Relaxed structures from a DFT study of these cases:
- methoxo(methyl)bis(methylcyclopentadienyl)hafnium adsorbed on a full inhibitor layer of pyridine (bound by pyridine → C5H4N* + ½ H2; 4.7 per nm²) on bare W(110)
- the reaction Hf(MeCp)2Me(OMe) → C14H19HfO* + H* (by C-H scission; Hf(MeCp)2Me(OMe) = methoxo(methyl)bis(methylcyclopentadienyl)hafnium) at a full inhibitor layer of pyridine (bound by pyridine → C5H4N* + ½ H2; 4.7 per nm²) on bare W(110)
- the reaction [C5H4N]* + Hf(MeCp)2Me(OMe) → Me* + [C5H4N]Hf(MeCp)2(OMe)* (Hf(MeCp)2Me(OMe) = methoxo(methyl)bis(methylcyclopentadienyl)hafnium) at a full inhibitor layer of pyridine (bound by pyridine → C5H4N* + ½ H2; 4.7 per nm²) on bare W(110)
- the reaction Hf(MeCp)2Me(OMe) → Hf(MeCp)2(OMe)* + Me* (Hf(MeCp)2Me(OMe) = methoxo(methyl)bis(methylcyclopentadienyl)hafnium) at a full inhibitor layer of pyridine (bound by pyridine → C5H4N* + ½ H2; 4.7 per nm²) on bare W(110)
- methoxo(methyl)bis(methylcyclopentadienyl)hafnium adsorbed on a full inhibitor layer of pyridine (bound by pyridine → C5H4N* + ½ H2; 4.7 per nm²), less one molecule per cell, on bare W(110)
- the reaction [C5H4N]* + Hf(MeCp)2Me(OMe) → Me* + [C5H4N]Hf(MeCp)2(OMe)* (Hf(MeCp)2Me(OMe) = methoxo(methyl)bis(methylcyclopentadienyl)hafnium) at a full inhibitor layer of pyridine (bound by pyridine → C5H4N* + ½ H2; 4.7 per nm²), less one molecule per cell, on bare W(110)
- the reaction Hf(MeCp)2Me(OMe) → C14H19HfO* + H* (by C-H scission; Hf(MeCp)2Me(OMe) = methoxo(methyl)bis(methylcyclopentadienyl)hafnium) at a full inhibitor layer of pyridine (bound by pyridine → C5H4N* + ½ H2; 4.7 per nm²), less one molecule per cell, on bare W(110)
- the reaction Hf(MeCp)2Me(OMe) → Hf(MeCp)2(OMe)* + Me* (Hf(MeCp)2Me(OMe) = methoxo(methyl)bis(methylcyclopentadienyl)hafnium) at a full inhibitor layer of pyridine (bound by pyridine → C5H4N* + ½ H2; 4.7 per nm²), less one molecule per cell, on bare W(110)

They can include metastable forms and reference structures, such as a clean host or a free molecule. Learned potentials proposed many of the starting structures, and made any amorphous part.

A slab (C44H44HfN6OW84), relaxed in r2SCAN+rVV10 with the first 42 atoms held:
180
Lattice="12.9382 0 0 -5.9863 11.47 0 0 0 30" pbc="T T F"
W 3.862 0.273 6
W 11.586 0.819 6
W 6.373 1.365 6
W 1.159 1.912 6
W 8.883 2.458 6
W 3.669 3.004 6
W -1.545 3.55 6
W 6.179 4.096 6
W 0.965 4.643 6
W 8.69 5.189 6
W 3.476 5.735 6
W -1.738 6.281 6
W 5.986 6.827 6
W 0.772 7.374 6
W 8.497 7.92 6
W 3.283 8.466 6
W -1.931 9.012 6
W 5.793 9.558 6
W 0.579 10.104 6
W -4.635 10.651 6
W 3.09 11.197 6
W 0 0 8.235
W 7.724 0.546 8.235
W 2.51 1.092 8.235
W 10.235 1.639 8.235
W 5.021 2.185 8.235
W -0.193 2.731 8.235
W 7.531 3.277 8.235
W 2.317 3.823 8.235
W 10.042 4.37 8.235
W 4.828 4.916 8.235
W -0.386 5.462 8.235
W 7.338 6.008 8.235
W 2.124 6.554 8.235
W -3.09 7.101 8.235
W 4.635 7.647 8.235
W -0.579 8.193 8.235
W 7.145 8.739 8.235
W 1.931 9.285 8.235
W -3.283 9.832 8.235
W 4.441 10.378 8.235
W -0.772 10.924 8.235
W 0.976 4.628 10.444
W 3.123 11.163 10.43
W 3.878 0.283 10.495
W 11.588 0.801 10.485
W 6.394 1.364 10.491
W 1.159 1.903 10.489
W 8.883 2.444 10.453
W 3.658 3.015 10.468
W -1.543 3.549 10.481
W 6.181 4.059 10.459
W 8.679 5.185 10.486
W 3.472 5.726 10.466
W -1.749 6.288 10.461
W 5.996 6.825 10.49
W 0.761 7.395 10.45
W 8.503 7.944 10.477
W 3.302 8.463 10.478
W -1.911 9.019 10.48
W 5.81 9.55 10.469
W 0.573 10.11 10.47
W -4.614 10.633 10.455
W 7.848 0.499 12.611
W 10.243 1.634 12.624
W -0.392 5.468 12.608
W 7.313 6.012 12.619
W 2.115 6.592 12.616
W 4.654 7.637 12.641
W 2.427 1.124 12.661
W 4.907 2.221 12.723
W -0.243 2.799 12.712
W 2.249 3.855 12.692
W 9.977 4.405 12.662
W 4.864 4.899 12.685
W -3.104 7.13 12.655
W -0.586 8.214 12.653
W 1.879 9.261 12.686
W -3.252 9.911 12.726
W 4.448 10.35 12.738
W -0.818 10.936 12.713
W 6.89 11.443 12.663
W 7.557 3.318 12.76
W 7.123 8.688 12.756
C 7.011 1.475 14.226
C 3.845 5.996 14.223
C -1.346 6.462 14.238
N 2.545 5.363 14.322
N -2.636 5.804 14.335
N 5.689 0.955 14.358
N 11.419 1.893 14.437
C 12.341 0.838 14.52
C 1.792 2.591 14.509
H 1.959 1.482 14.665
C -3.885 9.426 14.719
C 2.424 9.887 14.668
N 7.774 8.934 14.843
N 3.773 10.126 14.782
C 4.757 1.861 14.886
C 7.441 2.666 14.934
C 5.095 3.275 14.876
H 0.807 2.729 14.973
C 6.489 3.691 15.077
H 2.485 3.07 15.203
H 8.437 2.723 15.348
H 10.47 3.511 15.337
H 4.349 3.915 15.332
H 0.086 7.643 15.347
H 3.877 1.453 15.358
C 4.306 6.684 15.393
H 5.333 7.021 15.367
C -0.888 7.167 15.402
C 11.133 2.678 15.531
H 0.841 5.012 15.47
H 8.686 5.281 15.541
C 1.801 5.517 15.477
C 9.629 5.818 15.547
H 6.682 4.598 15.64
C -0.056 0.583 15.817
H 0.599 9.7 15.777
H -2.163 10.095 15.801
C -3.174 9.715 15.903
C 1.674 9.82 15.855
H -5.309 11.264 15.908
C 4.365 10.229 15.976
H 5.427 10.404 15.964
H 6.228 8.334 16.069
C 7.24 8.709 16.051
C 2.241 6.24 16.544
C 3.538 6.817 16.517
H 6.7 0.891 16.626
C -1.572 7.124 16.584
C -2.804 6.415 16.658
C 11.638 2.411 16.767
C -0.416 1.316 16.915
C 2.287 9.906 17.095
C 7.908 8.986 17.231
C -3.743 9.518 17.15
C 3.663 10.12 17.16
H 2.444 1.186 17.253
H 2.669 3.875 17.327
H 1.601 6.331 17.413
H 3.92 7.341 17.384
H -1.17 7.611 17.466
H -1.566 3.049 17.601
H 5.947 5.807 17.585
H 9.568 6.377 17.58
C 6.504 0.785 17.681
H 8.33 2.913 17.674
H -1.19 10.826 17.716
H 0.005 1.089 17.888
H 1.701 9.823 18.003
C 2.639 1.786 18.13
H 7.492 5.12 18.137
H -3.188 9.751 18.055
H 4.188 10.202 18.104
C 2.733 3.206 18.173
H 7.42 8.8 18.179
C -0.472 11.419 18.264
H 9.338 1.677 18.411
C 6.431 5.24 18.388
C 8.435 2.277 18.555
O 5.812 4.005 18.553
C 7.25 1.39 18.724
Hf 4.956 2.306 18.796
H 3.514 5.649 19.196
H 6.362 5.829 19.311
H 8.583 2.917 19.427
C 2.775 1.311 19.453
C 2.954 3.609 19.506
C 5.621 0.057 19.664
H 2.744 0.277 19.758
C 6.668 0.976 19.956
C 3.125 5.01 19.989
C 3.032 2.426 20.302
H 2.169 5.427 20.318
H -0.991 11.036 20.394
H 3.816 5.057 20.834
H 7.015 1.253 20.942
H 3.153 2.396 21.376

A slab (C44H44HfN6OW84, net moment 0.9 μB), relaxed in r2SCAN+rVV10 with the first 42 atoms held:
180
Lattice="12.9382 0 0 -5.9863 11.47 0 0 0 30" pbc="T T F"
W 3.862 0.273 6
W 11.586 0.819 6
W 6.373 1.365 6
W 1.159 1.912 6
W 8.883 2.458 6
W 3.669 3.004 6
W -1.545 3.55 6
W 6.179 4.096 6
W 0.965 4.643 6
W 8.69 5.189 6
W 3.476 5.735 6
W -1.738 6.281 6
W 5.986 6.827 6
W 0.772 7.374 6
W 8.497 7.92 6
W 3.283 8.466 6
W -1.931 9.012 6
W 5.793 9.558 6
W 0.579 10.104 6
W -4.635 10.651 6
W 3.09 11.197 6
W 0 0 8.235
W 7.724 0.546 8.235
W 2.51 1.092 8.235
W 10.235 1.639 8.235
W 5.021 2.185 8.235
W -0.193 2.731 8.235
W 7.531 3.277 8.235
W 2.317 3.823 8.235
W 10.042 4.37 8.235
W 4.828 4.916 8.235
W -0.386 5.462 8.235
W 7.338 6.008 8.235
W 2.124 6.554 8.235
W -3.09 7.101 8.235
W 4.635 7.647 8.235
W -0.579 8.193 8.235
W 7.145 8.739 8.235
W 1.931 9.285 8.235
W -3.283 9.832 8.235
W 4.441 10.378 8.235
W -0.772 10.924 8.235
W 0.975 4.628 10.445
W 0.76 7.394 10.449
W 3.124 11.164 10.43
W 3.878 0.283 10.493
W 11.588 0.801 10.485
W 6.395 1.363 10.49
W 1.158 1.903 10.49
W 8.882 2.445 10.453
W 3.657 3.016 10.466
W -1.543 3.548 10.482
W 6.18 4.059 10.46
W 8.679 5.185 10.486
W 3.472 5.727 10.466
W -1.749 6.287 10.462
W 5.996 6.825 10.491
W 8.502 7.944 10.476
W 3.303 8.464 10.477
W -1.911 9.019 10.479
W 5.81 9.55 10.468
W 0.574 10.109 10.47
W -4.614 10.633 10.455
W 7.85 0.498 12.614
W 10.245 1.634 12.624
W -0.393 5.467 12.61
W 7.312 6.01 12.62
W 2.114 6.594 12.613
W 4.654 7.636 12.643
W 2.427 1.124 12.663
W 4.905 2.222 12.717
W -0.241 2.797 12.717
W 2.249 3.858 12.689
W 9.979 4.404 12.663
W 4.865 4.901 12.69
W -3.105 7.13 12.654
W -0.587 8.213 12.653
W 1.877 9.262 12.682
W -3.252 9.91 12.726
W 4.449 10.349 12.737
W -0.82 10.937 12.71
W 6.891 11.441 12.662
W 7.558 3.317 12.759
W 7.125 8.688 12.757
C 6.997 1.477 14.221
C 3.84 6.002 14.226
C -1.345 6.47 14.238
N 5.68 0.953 14.346
N 2.544 5.366 14.325
N -2.631 5.805 14.336
N 11.416 1.882 14.442
C 12.34 0.831 14.523
C 1.776 2.594 14.501
H 1.949 1.487 14.661
C -3.884 9.422 14.72
C 2.41 9.929 14.657
N 7.776 8.931 14.845
N 3.762 10.146 14.779
C 4.735 1.856 14.862
C 7.427 2.663 14.936
C 5.08 3.269 14.873
H 0.79 2.726 14.963
C 6.47 3.68 15.092
H 2.461 3.076 15.202
H 10.452 3.487 15.348
H 4.332 3.902 15.334
H 0.084 7.657 15.348
H 3.873 1.445 15.365
H 8.417 2.714 15.364
C 4.296 6.702 15.391
H 5.321 7.044 15.364
C -0.887 7.175 15.402
C 11.122 2.66 15.538
H 0.848 4.999 15.479
H 8.697 5.271 15.543
C 1.803 5.513 15.482
C 9.637 5.812 15.548
H 6.66 4.584 15.66
C -0.049 0.579 15.816
H 0.572 9.784 15.752
C 1.649 9.885 15.837
H -2.162 10.095 15.804
C -3.173 9.713 15.904
H -5.293 11.267 15.904
C 4.347 10.245 15.977
H 5.412 10.401 15.973
H 6.228 8.336 16.072
C 7.241 8.709 16.053
C 2.238 6.241 16.547
C 3.527 6.832 16.514
C -1.57 7.126 16.584
H 6.627 1.026 16.709
C -2.797 6.409 16.66
C 11.632 2.395 16.774
C -0.409 1.31 16.916
C 2.253 9.971 17.082
C 7.91 8.986 17.232
C -3.741 9.517 17.151
C 3.632 10.158 17.155
H 2.506 1.189 17.366
H 2.718 3.874 17.396
H 1.604 6.321 17.421
H 3.906 7.36 17.381
H -1.169 7.614 17.466
H -1.578 3.025 17.61
H 5.916 5.809 17.647
H 9.579 6.362 17.583
C 6.457 0.862 17.761
H 8.349 2.89 17.752
H -1.253 10.925 17.765
H 0.024 1.091 17.886
H 1.658 9.911 17.985
H 7.477 5.121 18.143
H -3.188 9.753 18.055
H 4.15 10.24 18.103
C 2.651 1.807 18.241
H 7.422 8.801 18.181
C 5.477 0.004 18.323
C 2.74 3.224 18.259
C 6.431 5.262 18.447
H 9.339 1.698 18.585
C 8.423 2.291 18.662
O 5.81 4.047 18.693
C 7.237 1.401 18.815
Hf 4.952 2.35 18.994
H 3.493 5.685 19.269
H 6.423 5.89 19.347
H 8.528 2.971 19.511
C 2.733 1.357 19.577
C 2.902 3.654 19.592
C 5.624 0.032 19.724
H 2.699 0.329 19.902
C 6.691 0.918 20.036
C 3.055 5.066 20.053
H 2.087 5.499 20.322
C 2.938 2.489 20.414
H -0.978 10.983 20.443
H 3.7 5.128 20.932
H 7.064 1.138 21.026
H 3.015 2.481 21.492

A slab (C44H44HfN6OW84), relaxed in r2SCAN+rVV10 with the first 42 atoms held:
180
Lattice="12.9382 0 0 -5.9863 11.47 0 0 0 30" pbc="T T F"
W 3.862 0.273 6
W 11.586 0.819 6
W 6.373 1.365 6
W 1.159 1.912 6
W 8.883 2.458 6
W 3.669 3.004 6
W -1.545 3.55 6
W 6.179 4.096 6
W 0.965 4.643 6
W 8.69 5.189 6
W 3.476 5.735 6
W -1.738 6.281 6
W 5.986 6.827 6
W 0.772 7.374 6
W 8.497 7.92 6
W 3.283 8.466 6
W -1.931 9.012 6
W 5.793 9.558 6
W 0.579 10.104 6
W -4.635 10.651 6
W 3.09 11.197 6
W 0 0 8.235
W 7.724 0.546 8.235
W 2.51 1.092 8.235
W 10.235 1.639 8.235
W 5.021 2.185 8.235
W -0.193 2.731 8.235
W 7.531 3.277 8.235
W 2.317 3.823 8.235
W 10.042 4.37 8.235
W 4.828 4.916 8.235
W -0.386 5.462 8.235
W 7.338 6.008 8.235
W 2.124 6.554 8.235
W -3.09 7.101 8.235
W 4.635 7.647 8.235
W -0.579 8.193 8.235
W 7.145 8.739 8.235
W 1.931 9.285 8.235
W -3.283 9.832 8.235
W 4.441 10.378 8.235
W -0.772 10.924 8.235
W 6.2 4.079 10.445
W 0.556 10.114 10.443
W -4.61 10.629 10.444
W 3.868 0.297 10.479
W 11.581 0.794 10.476
W 6.391 1.368 10.473
W 1.161 1.909 10.481
W 8.88 2.458 10.46
W 3.67 3.032 10.452
W -1.543 3.543 10.484
W 0.978 4.648 10.468
W 8.693 5.18 10.508
W 3.472 5.75 10.474
W -1.732 6.265 10.465
W 5.985 6.813 10.473
W 0.759 7.393 10.478
W 8.476 7.911 10.453
W 3.285 8.472 10.506
W -1.93 9.004 10.489
W 5.779 9.557 10.496
W 3.114 11.168 10.453
W 7.757 0.546 12.579
W 2.507 1.115 12.649
W 10.253 1.664 12.642
W -0.183 2.732 12.644
W 2.255 3.829 12.64
W -0.434 5.453 12.633
W 7.139 8.746 12.608
W -3.268 9.82 12.646
W 4.939 2.227 12.652
W 10.024 4.312 12.692
W 4.853 4.975 12.665
W 7.317 5.984 12.675
W 2.103 6.545 12.698
W -3.097 7.16 12.668
W 4.621 7.67 12.703
W -0.553 8.189 12.655
W 1.93 9.254 12.691
W -0.816 10.893 12.678
W -5.948 11.452 12.682
W 7.515 3.308 12.772
W 4.432 10.393 12.828
H -4.314 11.344 13.784
N 5.517 0.893 14.246
C 6.821 1.501 14.212
C -1.595 6.74 14.219
C 12.045 1.051 14.28
N 8.206 7.106 14.314
C -4.228 8.462 14.257
N 10.729 0.471 14.418
N 2.496 5.192 14.387
N -1.968 5.355 14.356
C 3.868 5.577 14.43
N 4.312 8.909 14.512
C 2.93 9.158 14.557
C 4.456 1.648 14.82
H 3.585 1.043 15.08
C 7.142 2.618 15.063
H 0.591 2.252 15.304
H -0.762 8.434 15.272
C -0.408 1.835 15.378
H 8.163 2.692 15.427
H 0.732 4.753 15.403
C -1.059 7.391 15.375
C 1.749 5.099 15.544
H 7.712 5.463 15.486
C 8.061 6.489 15.547
H 6.152 8.887 15.495
C -3.907 9.064 15.515
H -3.469 10.055 15.492
H 9.005 0.299 15.56
C 10.003 0.72 15.555
C -1.947 4.791 15.614
C 5.083 8.997 15.648
C 4.798 2.734 15.718
H 10.556 3.802 15.665
C 4.359 6.002 15.704
H 5.387 6.34 15.757
C 6.079 3.162 15.874
C 2.352 9.356 15.85
H 1.286 9.539 15.904
H 1.322 0.276 15.952
H 3.982 3.18 16.275
C 11.809 1.971 16.541
C 10.509 1.418 16.619
H 6.295 3.942 16.598
C -0.941 6.754 16.577
C -1.451 5.437 16.705
C 8.318 7.117 16.723
C -4.112 8.44 16.712
C 2.266 5.421 16.758
C 3.602 5.906 16.834
H -1.486 9.806 16.777
H 5.867 0.644 16.893
C 4.528 9.193 16.875
C 1.387 0.186 17.031
C 3.12 9.345 16.982
H -0.72 2.539 17.367
H -0.498 7.265 17.423
H 9.888 1.554 17.497
O 2.54 0.26 17.6
H 1.649 5.325 17.642
H -3.867 8.948 17.639
C -0.938 10.177 17.63
H -5.486 11.379 17.601
H -1.476 4.936 17.665
H 8.16 6.581 17.651
H 5.167 9.228 17.748
C -0.227 11.394 17.691
H 4.022 6.183 17.795
H 2.657 9.491 17.953
H 4.798 2.61 18.43
H 7.062 2.064 18.88
C -0.87 9.566 18.904
C 6.304 0.065 18.995
H 0.951 1.994 18.968
Hf 3.743 0.121 19.218
H -1.316 8.623 19.18
H 8.271 0.833 19.254
C 4.245 2.31 19.325
C 7.237 1.142 19.436
H 3.323 2.903 19.354
H -5.072 10.204 19.592
C -0.089 10.406 19.744
H -0.343 1.26 19.904
C 0.67 1.662 19.972
H 4.842 2.608 20.195
C -4.368 10.718 20.234
C 1.618 0.64 20.511
H 7.138 1.356 20.501
H 0.646 2.541 20.618
H 0.17 10.208 20.774
H -3.041 9.068 20.923
C -3.289 10.118 20.922
C 2.709 0.888 21.378
C -2.609 11.139 21.631
H 2.984 1.856 21.767
H -1.75 11.007 22.271

A slab (C44H44HfN6OW84), relaxed in r2SCAN+rVV10 with the first 42 atoms held:
180
Lattice="12.9382 0 0 -5.9863 11.47 0 0 0 30" pbc="T T F"
W 3.862 0.273 6
W 11.586 0.819 6
W 6.373 1.365 6
W 1.159 1.912 6
W 8.883 2.458 6
W 3.669 3.004 6
W -1.545 3.55 6
W 6.179 4.096 6
W 0.965 4.643 6
W 8.69 5.189 6
W 3.476 5.735 6
W -1.738 6.281 6
W 5.986 6.827 6
W 0.772 7.374 6
W 8.497 7.92 6
W 3.283 8.466 6
W -1.931 9.012 6
W 5.793 9.558 6
W 0.579 10.104 6
W -4.635 10.651 6
W 3.09 11.197 6
W 0 0 8.235
W 7.724 0.546 8.235
W 2.51 1.092 8.235
W 10.235 1.639 8.235
W 5.021 2.185 8.235
W -0.193 2.731 8.235
W 7.531 3.277 8.235
W 2.317 3.823 8.235
W 10.042 4.37 8.235
W 4.828 4.916 8.235
W -0.386 5.462 8.235
W 7.338 6.008 8.235
W 2.124 6.554 8.235
W -3.09 7.101 8.235
W 4.635 7.647 8.235
W -0.579 8.193 8.235
W 7.145 8.739 8.235
W 1.931 9.285 8.235
W -3.283 9.832 8.235
W 4.441 10.378 8.235
W -0.772 10.924 8.235
W 0.554 10.113 10.447
W -4.609 10.625 10.437
W 3.114 11.165 10.442
W 3.875 0.296 10.482
W 11.58 0.799 10.461
W 6.396 1.367 10.47
W 1.161 1.909 10.47
W 8.887 2.459 10.452
W 3.665 3.026 10.451
W -1.54 3.55 10.481
W 6.192 4.079 10.474
W 0.977 4.651 10.466
W 8.69 5.181 10.516
W 3.476 5.743 10.486
W -1.734 6.276 10.469
W 5.979 6.806 10.486
W 0.757 7.401 10.475
W 8.473 7.907 10.456
W 3.285 8.464 10.508
W -1.934 9.009 10.496
W 5.77 9.556 10.474
W 7.78 0.521 12.553
W 2.483 1.119 12.642
W 10.279 1.667 12.629
W -0.18 2.733 12.636
W 2.245 3.828 12.626
W -0.427 5.47 12.635
W 7.111 8.75 12.589
W 4.9 2.22 12.695
W 10.047 4.315 12.7
W 4.893 4.927 12.708
W 7.343 5.989 12.726
W 2.102 6.553 12.688
W -3.117 7.174 12.685
W 4.61 7.642 12.728
W -0.553 8.196 12.668
W 1.926 9.255 12.697
W -3.255 9.837 12.65
W -0.812 10.899 12.691
W -5.961 11.452 12.66
W 7.567 3.322 12.787
W 4.429 10.394 12.809
H -4.358 11.368 13.769
C 6.936 1.425 14.225
C -1.617 6.752 14.234
N 5.611 0.894 14.295
C 12.022 0.967 14.281
N 2.554 5.234 14.33
C 3.858 5.882 14.327
C -4.423 8.481 14.257
N 10.684 0.449 14.392
N -1.885 5.337 14.357
N 8.341 7.037 14.359
N 4.335 8.975 14.503
C 2.945 9.154 14.555
C 4.608 1.753 14.788
C 4.936 3.166 14.866
C 7.313 2.622 14.957
C 6.308 3.588 15.131
H 3.719 1.319 15.24
H 4.154 3.758 15.315
H -0.966 8.504 15.33
C -0.38 1.632 15.433
H 0.65 1.955 15.362
H 8.293 2.713 15.409
H 0.899 4.586 15.412
C -1.116 7.428 15.398
H 8.943 0.311 15.517
C 9.957 0.69 15.538
C 1.872 5.05 15.522
H 6.179 9.066 15.466
C -4.191 9.181 15.492
H -4.108 10.261 15.452
H 10.885 3.709 15.632
C -1.728 4.74 15.591
H 8.339 5.356 15.582
C 4.374 6.234 15.617
C 8.435 6.434 15.601
C 5.109 9.109 15.632
H 6.462 4.486 15.717
H 5.372 6.651 15.651
C 2.362 9.269 15.853
H 1.285 9.357 15.917
H -1.167 10.863 16.451
C 10.488 1.323 16.622
C 11.837 1.77 16.588
C -0.882 6.77 16.572
H 2.056 2.525 16.725
C -1.234 5.398 16.675
C 2.401 5.392 16.722
C -4.167 8.544 16.7
C 3.7 5.979 16.773
C 8.615 7.133 16.751
H 7.005 0.858 16.89
C 4.552 9.254 16.864
C 3.139 9.285 16.979
H 1.616 0.716 17.113
C 2.292 1.564 17.172
H -0.484 7.305 17.427
C -0.573 10.854 17.356
H 9.872 1.463 17.5
H -0.654 2.233 17.461
C 6.564 0.163 17.591
H -1.145 4.865 17.614
H 1.83 5.205 17.623
H -4.055 9.117 17.615
H 4.153 6.221 17.728
H 8.652 6.595 17.69
H 5.194 9.328 17.733
O 3.402 1.458 17.834
H 6.43 2.943 17.896
H 2.671 9.35 17.955
C -0.845 10.111 18.53
H -1.663 9.418 18.666
C 5.98 2.903 18.893
C 1.054 11.357 18.904
H 5.309 3.767 18.976
Hf 4.782 1.014 19.16
H 3.172 11.353 19.207
H 8.425 1.483 19.276
H 1.775 3.113 19.36
C 8.274 0.436 19.54
C 0.178 10.404 19.472
H 6.781 3.054 19.624
H 3.073 4.196 19.874
H 1.853 0.51 20.212
C 2.407 3.397 20.205
H 0.268 9.986 20.464
H 8.227 0.363 20.628
C 2.77 0.867 20.661
C 3.178 2.224 20.712
H 1.759 3.805 20.986
C 3.78 0.068 21.24
C 4.453 2.252 21.326
H -2.227 10.463 21.339
H 5.042 3.138 21.498
C 4.83 0.927 21.652
H 5.749 0.627 22.132

A slab (C30H24N6W84), relaxed in r2SCAN+rVV10 with the first 42 atoms held:
144
Lattice="12.9382 0 0 -5.9863 11.47 0 0 0 25" pbc="T T F"
W 3.862 0.273 6
W 11.586 0.819 6
W 6.373 1.365 6
W 1.159 1.912 6
W 8.883 2.458 6
W 3.669 3.004 6
W -1.545 3.55 6
W 6.179 4.096 6
W 0.965 4.643 6
W 8.69 5.189 6
W 3.476 5.735 6
W -1.738 6.281 6
W 5.986 6.827 6
W 0.772 7.374 6
W 8.497 7.92 6
W 3.283 8.466 6
W -1.931 9.012 6
W 5.793 9.558 6
W 0.579 10.104 6
W -4.635 10.651 6
W 3.09 11.197 6
W 0 0 8.235
W 7.724 0.546 8.235
W 2.51 1.092 8.235
W 10.235 1.639 8.235
W 5.021 2.185 8.235
W -0.193 2.731 8.235
W 7.531 3.277 8.235
W 2.317 3.823 8.235
W 10.042 4.37 8.235
W 4.828 4.916 8.235
W -0.386 5.462 8.235
W 7.338 6.008 8.235
W 2.124 6.554 8.235
W -3.09 7.101 8.235
W 4.635 7.647 8.235
W -0.579 8.193 8.235
W 7.145 8.739 8.235
W 1.931 9.285 8.235
W -3.283 9.832 8.235
W 4.441 10.378 8.235
W -0.772 10.924 8.235
W 0.556 10.113 10.449
W -4.609 10.624 10.432
W 3.114 11.168 10.444
W 3.874 0.292 10.481
W 11.583 0.801 10.469
W 6.394 1.367 10.472
W 1.162 1.906 10.468
W 8.886 2.462 10.458
W 3.668 3.028 10.451
W -1.54 3.55 10.481
W 6.191 4.08 10.475
W 0.978 4.648 10.467
W 8.691 5.182 10.514
W 3.478 5.744 10.485
W -1.733 6.274 10.467
W 5.981 6.808 10.483
W 0.759 7.401 10.474
W 8.475 7.909 10.455
W 3.287 8.466 10.507
W -1.931 9.006 10.494
W 5.767 9.557 10.472
W 7.777 0.53 12.558
W 2.484 1.092 12.624
W 10.277 1.676 12.639
W -0.168 2.719 12.644
W 2.253 3.833 12.62
W -0.428 5.465 12.629
W 7.116 8.768 12.586
W -3.275 9.863 12.649
W -5.926 11.462 12.647
W 4.896 2.229 12.698
W 10.051 4.318 12.706
W 4.894 4.934 12.706
W 7.351 5.995 12.721
W 2.103 6.556 12.684
W -3.108 7.168 12.674
W 4.613 7.651 12.723
W -0.55 8.193 12.67
W 1.929 9.259 12.696
W -0.819 10.896 12.695
W 7.559 3.322 12.788
W 4.424 10.413 12.808
C 6.908 1.417 14.231
C -1.616 6.746 14.232
C -4.419 8.489 14.239
N 5.585 0.888 14.299
C 12.093 0.969 14.299
N 2.563 5.251 14.329
C 3.864 5.901 14.324
N 10.74 0.473 14.396
N -1.875 5.331 14.36
N 8.333 7.053 14.355
N 4.337 8.979 14.503
C 2.959 9.227 14.552
C 4.576 1.748 14.786
C 4.918 3.162 14.867
C 7.291 2.607 14.97
C 6.29 3.568 15.155
H 3.702 1.303 15.252
H 4.139 3.765 15.305
H -0.968 8.504 15.321
H 8.271 2.695 15.419
H 0.933 4.552 15.416
C -1.11 7.426 15.391
H -4.078 10.288 15.383
H 8.973 0.415 15.484
C 10.002 0.746 15.526
C -0.294 1.571 15.484
H 0.754 1.847 15.458
C 1.895 5.037 15.523
H 6.186 9.025 15.464
C -4.158 9.207 15.455
H 10.923 3.698 15.634
C -1.705 4.733 15.593
H 8.322 5.388 15.6
C 4.378 6.262 15.611
C 8.436 6.465 15.603
H 5.372 6.688 15.643
C 5.119 9.121 15.627
H 6.446 4.469 15.737
C 2.387 9.442 15.844
H 1.316 9.603 15.897
C 10.536 1.347 16.628
C 11.907 1.719 16.628
C -0.873 6.772 16.567
C -1.215 5.399 16.674
C 2.425 5.382 16.722
C 8.652 7.177 16.738
C -4.11 8.585 16.67
C 3.708 6.002 16.769
C 4.573 9.341 16.853
C 3.165 9.459 16.968
H -0.483 7.31 17.423
H 9.908 1.502 17.496
H -0.575 2.127 17.523
H -1.117 4.868 17.613
H 1.868 5.172 17.626
H -3.962 9.162 17.575
H 4.158 6.254 17.722
H 8.701 6.654 17.684
H 5.221 9.421 17.717
H 2.715 9.608 17.944
